Relaxed structures from a DFT study of AlEt3 adsorbed on bare InP(110)

They can include metastable forms and reference structures, such as a clean host or a free molecule. Learned potentials proposed many of the starting structures, and made any amorphous part.

A slab (AlC6H15In30P30), relaxed in r2SCAN+rVV10 with the first 24 atoms held:
82
Lattice="12.4857 0 0 0 11.7716 0 0 0 30" pbc="T T F"
P 2.082 1.655 5
P 6.243 1.657 5.001
P 10.404 1.655 5
P 2.081 7.543 5.002
P 6.243 7.545 5.001
P 10.405 7.543 5.002
In 0 0.414 5.651
In 4.163 0.413 5.651
In 8.323 0.413 5.651
In 0 6.3 5.651
In 4.162 6.301 5.651
In 8.323 6.301 5.651
In 2.083 2.927 7.23
In 6.243 2.928 7.231
In 10.403 2.927 7.23
In 2.08 8.813 7.234
In 6.243 8.815 7.232
In 10.406 8.813 7.234
P 0 4.403 7.308
P 4.162 4.407 7.311
P 8.323 4.407 7.311
P 0 10.293 7.313
P 4.161 10.292 7.313
P 8.325 10.292 7.313
In 4.148 0.007 9.389
In 8.338 0.005 9.393
P 2.073 1.507 9.393
P 6.243 1.487 9.374
P 10.412 1.506 9.393
In -0.001 5.887 9.396
In 4.157 5.91 9.386
In 8.329 5.91 9.384
P 2.073 7.395 9.394
P 6.243 7.399 9.383
P 10.412 7.396 9.394
In 0.001 11.765 9.402
In 6.243 2.99 11.449
In 2.091 2.944 11.535
In 10.394 2.94 11.536
P -0.001 4.407 11.487
P 4.156 4.439 11.459
P 8.331 4.438 11.453
P 0.001 10.261 11.477
P 4.159 10.271 11.455
P 8.329 10.273 11.463
In 2.087 8.768 11.583
In 6.244 8.783 11.56
In 10.4 8.77 11.583
In -0.001 0.394 13.113
In 4.067 0.366 13.115
In 8.412 0.363 13.134
In 0.002 6.287 13.178
In 4.178 6.205 13.295
In 8.318 6.204 13.287
P 6.239 1.561 13.599
P 2.057 1.669 13.784
P 10.428 1.669 13.787
P 2.087 7.518 13.819
P 10.405 7.519 13.818
P 6.247 7.564 13.767
H 8.358 3.96 14.35
H 4.2 3.984 14.388
C 7.923 4.243 15.321
H 7.456 5.244 15.264
C 4.617 4.231 15.379
H 5.032 5.255 15.372
Al 6.276 3.079 15.576
H 7.09 0.008 16.175
H 9.803 4.941 16.237
H 2.688 4.786 16.289
C 3.531 4.107 16.448
C 8.996 4.22 16.41
H 3.127 3.093 16.469
H 9.456 3.233 16.472
H 8.376 1.067 16.745
C 7.373 0.697 16.979
C 6.358 1.838 17.115
H 5.361 1.423 17.312
H 3.936 4.318 17.441
H 8.566 4.443 17.389
H 7.459 0.094 17.889
H 6.6 2.433 18.007

A slab (AlC6H15In30P30), relaxed in r2SCAN+rVV10 with the first 24 atoms held:
82
Lattice="12.4857 0 0 0 11.7716 0 0 0 30" pbc="T T F"
P 2.082 1.655 5
P 6.243 1.657 5.001
P 10.404 1.655 5
P 2.081 7.543 5.002
P 6.243 7.545 5.001
P 10.405 7.543 5.002
In 0 0.414 5.651
In 4.163 0.413 5.651
In 8.323 0.413 5.651
In 0 6.3 5.651
In 4.162 6.301 5.651
In 8.323 6.301 5.651
In 2.083 2.927 7.23
In 6.243 2.928 7.231
In 10.403 2.927 7.23
In 2.08 8.813 7.234
In 6.243 8.815 7.232
In 10.406 8.813 7.234
P 0 4.403 7.308
P 4.162 4.407 7.311
P 8.323 4.407 7.311
P 0 10.293 7.313
P 4.161 10.292 7.313
P 8.325 10.292 7.313
In 4.154 0.024 9.386
In 8.327 0.019 9.39
In 12.482 0.003 9.398
P 2.07 1.507 9.389
P 6.243 1.511 9.385
P 10.409 1.51 9.39
In 0.004 5.878 9.398
In 4.15 5.891 9.391
In 8.339 5.899 9.385
P 2.075 7.391 9.392
P 6.244 7.378 9.377
P 10.415 7.395 9.398
P 4.147 4.369 11.446
P 8.328 4.391 11.448
P 0.014 4.38 11.476
In 2.09 8.822 11.538
In 10.397 8.826 11.549
In 6.23 8.884 11.452
P 0 10.293 11.487
P 4.148 10.327 11.453
P 8.328 10.322 11.476
In 2.086 2.864 11.585
In 6.239 2.905 11.556
In 10.411 2.906 11.561
In 4.063 6.214 13.13
In 8.413 6.247 13.122
In 12.483 6.282 13.117
In 0.007 0.405 13.172
In 8.309 0.406 13.208
In 4.19 0.287 13.321
P 6.227 7.427 13.567
P 2.095 1.622 13.824
P 6.243 1.704 13.779
P 10.409 1.653 13.797
P 2.059 7.55 13.78
P 10.422 7.55 13.797
H 3.849 9.872 14.646
H 8.389 9.928 14.632
H 5.493 10.675 14.606
C 4.716 10.205 15.231
H 4.371 5.459 15.453
Al 5.765 8.531 15.733
C 8.24 10.214 15.686
H 7.64 11.134 15.721
H 9.231 10.464 16.08
H 3.844 0.187 16.297
H 5.87 5.369 16.357
C 4.832 5.706 16.428
C 7.54 9.078 16.443
H 8.209 8.208 16.468
C 4.365 11.013 16.484
C 4.709 7.191 16.766
H 3.65 7.477 16.751
H 4.32 5.055 17.143
H 3.719 10.425 17.141
H 5.266 11.256 17.052
H 7.42 9.377 17.492
H 5.027 7.326 17.809

A slab (AlC6H15In30P30), relaxed in r2SCAN+rVV10 with the first 24 atoms held:
82
Lattice="12.4857 0 0 0 11.7716 0 0 0 30" pbc="T T F"
P 2.082 1.655 5
P 6.243 1.657 5.001
P 10.404 1.655 5
P 2.081 7.543 5.002
P 6.243 7.545 5.001
P 10.405 7.543 5.002
In 0 0.414 5.651
In 4.163 0.413 5.651
In 8.323 0.413 5.651
In 0 6.3 5.651
In 4.162 6.301 5.651
In 8.323 6.301 5.651
In 2.083 2.927 7.23
In 6.243 2.928 7.231
In 10.403 2.927 7.23
In 2.08 8.813 7.234
In 6.243 8.815 7.232
In 10.406 8.813 7.234
P 0 4.403 7.308
P 4.162 4.407 7.311
P 8.323 4.407 7.311
P 0 10.293 7.313
P 4.161 10.292 7.313
P 8.325 10.292 7.313
In 0.012 0.007 9.392
In 8.309 0.014 9.386
P 2.086 1.508 9.391
P 6.233 1.512 9.398
P 10.403 1.493 9.377
In 0.008 5.906 9.383
In 4.165 5.887 9.398
In 8.32 5.905 9.389
P 2.092 7.391 9.39
P 6.239 7.395 9.39
P 10.406 7.395 9.386
In 4.158 11.768 9.401
P 0.015 10.256 11.448
P 8.32 10.277 11.448
In 2.071 2.937 11.539
In 6.251 2.941 11.549
In 10.418 2.999 11.454
P 0.014 4.442 11.454
P 4.162 4.407 11.488
P 8.32 4.437 11.477
P 4.148 10.267 11.477
In 2.075 8.75 11.585
In 6.237 8.793 11.561
In 10.409 8.792 11.556
In 0.098 0.329 13.132
In 4.164 0.397 13.119
In 8.236 0.361 13.122
In 4.154 6.292 13.172
In 8.339 6.293 13.209
In 12.457 6.175 13.321
P 10.42 1.543 13.571
P 2.102 1.666 13.781
P 6.226 1.665 13.797
P 2.066 7.508 13.825
P 6.238 7.54 13.798
P 10.405 7.592 13.779
H 8.252 4.052 14.637
H 11.15 4.785 14.594
H 0.315 3.998 14.665
C 11.921 4.328 15.235
H 12.287 11.357 15.463
Al 10.878 2.651 15.737
C 8.404 4.337 15.691
H 9.006 5.256 15.725
H 7.415 4.589 16.087
H 0.274 6.101 16.298
C 9.102 3.199 16.445
H 10.781 11.26 16.356
C 11.817 11.6 16.435
H 8.432 2.33 16.468
C 12.246 5.151 16.486
C 11.932 1.315 16.775
H 0.504 1.604 16.768
H 11.333 5.391 17.037
H 0.401 4.576 17.158
H 12.326 10.951 17.153
H 9.222 3.494 17.496
H 11.607 1.447 17.816

A slab (AlC6H15In30P30), relaxed in r2SCAN+rVV10 with the first 24 atoms held:
82
Lattice="12.4857 0 0 0 11.7716 0 0 0 30" pbc="T T F"
P 2.082 1.655 5
P 6.243 1.657 5.001
P 10.404 1.655 5
P 2.081 7.543 5.002
P 6.243 7.545 5.001
P 10.405 7.543 5.002
In 0 0.414 5.651
In 4.163 0.413 5.651
In 8.323 0.413 5.651
In 0 6.3 5.651
In 4.162 6.301 5.651
In 8.323 6.301 5.651
In 2.083 2.927 7.23
In 6.243 2.928 7.231
In 10.403 2.927 7.23
In 2.08 8.813 7.234
In 6.243 8.815 7.232
In 10.406 8.813 7.234
P 0 4.403 7.308
P 4.162 4.407 7.311
P 8.323 4.407 7.311
P 0 10.293 7.313
P 4.161 10.292 7.313
P 8.325 10.292 7.313
In 4.155 0.021 9.393
In 8.325 0.015 9.395
In 12.482 0.001 9.402
P 2.07 1.505 9.386
P 6.243 1.51 9.381
P 10.408 1.509 9.391
In 0.006 5.877 9.398
In 4.149 5.896 9.382
In 8.343 5.899 9.383
P 2.075 7.393 9.391
P 6.247 7.376 9.379
P 10.418 7.397 9.401
P 4.146 4.358 11.426
P 8.321 4.385 11.439
In 6.213 8.9 11.437
P 0.031 4.379 11.474
In 2.107 8.844 11.523
In 10.398 8.837 11.545
P 0.003 10.298 11.498
P 8.323 10.324 11.494
P 4.15 10.355 11.469
In 2.099 2.834 11.598
In 6.23 2.883 11.563
In 10.42 2.918 11.556
In 4.029 6.204 13.088
In 8.431 6.233 13.109
In 12.48 6.282 13.11
In 0.027 0.42 13.183
In 8.309 0.451 13.194
In 4.205 0.168 13.505
P 6.214 7.392 13.562
P 2.12 1.613 13.832
P 6.238 1.708 13.781
P 10.422 1.666 13.79
P 2.06 7.555 13.774
P 10.421 7.553 13.799
H 8.485 9.98 14.672
H 5.726 10.327 14.659
H 4.035 9.559 14.768
C 4.719 10.347 15.095
Al 5.851 8.5 15.703
C 8.288 10.266 15.717
H 7.689 11.186 15.727
H 9.259 10.517 16.153
H 4.612 6.374 16.375
C 7.566 9.132 16.45
H 8.234 8.262 16.495
C 4.56 10.918 16.5
H 5.155 0.056 16.61
H 3.622 7.758 16.737
H 3.518 11.187 16.679
C 4.651 7.385 16.805
H 4.851 10.245 17.317
H 7.405 9.424 17.495
C 5.081 7.286 18.276
H 6.094 6.889 18.375
H 5.077 8.264 18.764
H 4.421 6.636 18.857
